Relaxed structures: Cr4ZrSe8

Biaxial strain was applied to Cr4ZrSe8 in the (0001) plane. Positive strain is tensile. Indices refer to the conventional cell of the ordered crystal (P-3m1). The atoms and the rest of the lattice relaxed, so that the only stress is the imposed one.

Cr4ZrSe8 (P-3m1), +0.75% biaxial strain in the (0001) plane, spin-polarized, relaxed in PBEsol (VASP):
{"group": "P-3m1", "cell": {"a": 7.148, "c": 5.759}, "sites": [["Cr", "1a", 0, 0, 0], ["Cr", "3f", 0, 0.5, 0.5], ["Se", "2d", "1/3", "2/3", 0.2697], ["Se", "6i", 0.1761, 0.3523, 0.7701], ["Zr", "1b", 0, 0, 0.5]]}

Cr4ZrSe8 (P-3m1), +1.5% biaxial strain in the (0001) plane, spin-polarized, relaxed in PBEsol (VASP):
{"group": "P-3m1", "cell": {"a": 7.202, "c": 5.727}, "sites": [["Cr", "1a", 0, 0, 0], ["Cr", "3f", 0, 0.5, 0.5], ["Se", "2d", "1/3", "2/3", 0.2712], ["Se", "6i", 0.1758, 0.3516, 0.7698], ["Zr", "1b", 0, 0, 0.5]]}

Cr4ZrSe8 (P-3m1), +2.25% biaxial strain in the (0001) plane, spin-polarized, relaxed in PBEsol (VASP):
{"group": "P-3m1", "cell": {"a": 7.255, "c": 5.696}, "sites": [["Cr", "1a", 0, 0, 0], ["Cr", "3f", 0, 0.5, 0.5], ["Se", "2d", "1/3", "2/3", 0.2729], ["Se", "6i", 0.1755, 0.351, 0.7695], ["Zr", "1b", 0, 0, 0.5]]}

Cr4ZrSe8 (P-3m1), +2.25% biaxial strain in the (0001) plane, other dimensions held, spin-polarized, relaxed in PBEsol (VASP):
{"group": "P-3m1", "cell": {"a": 7.255, "c": 5.792}, "sites": [["Cr", "1a", 0, 0, 0], ["Cr", "3f", 0, 0.5, 0.5], ["Se", "2d", "1/3", "2/3", 0.2763], ["Se", "6i", 0.1749, 0.3499, 0.7669], ["Zr", "1b", 0, 0, 0.5]]}
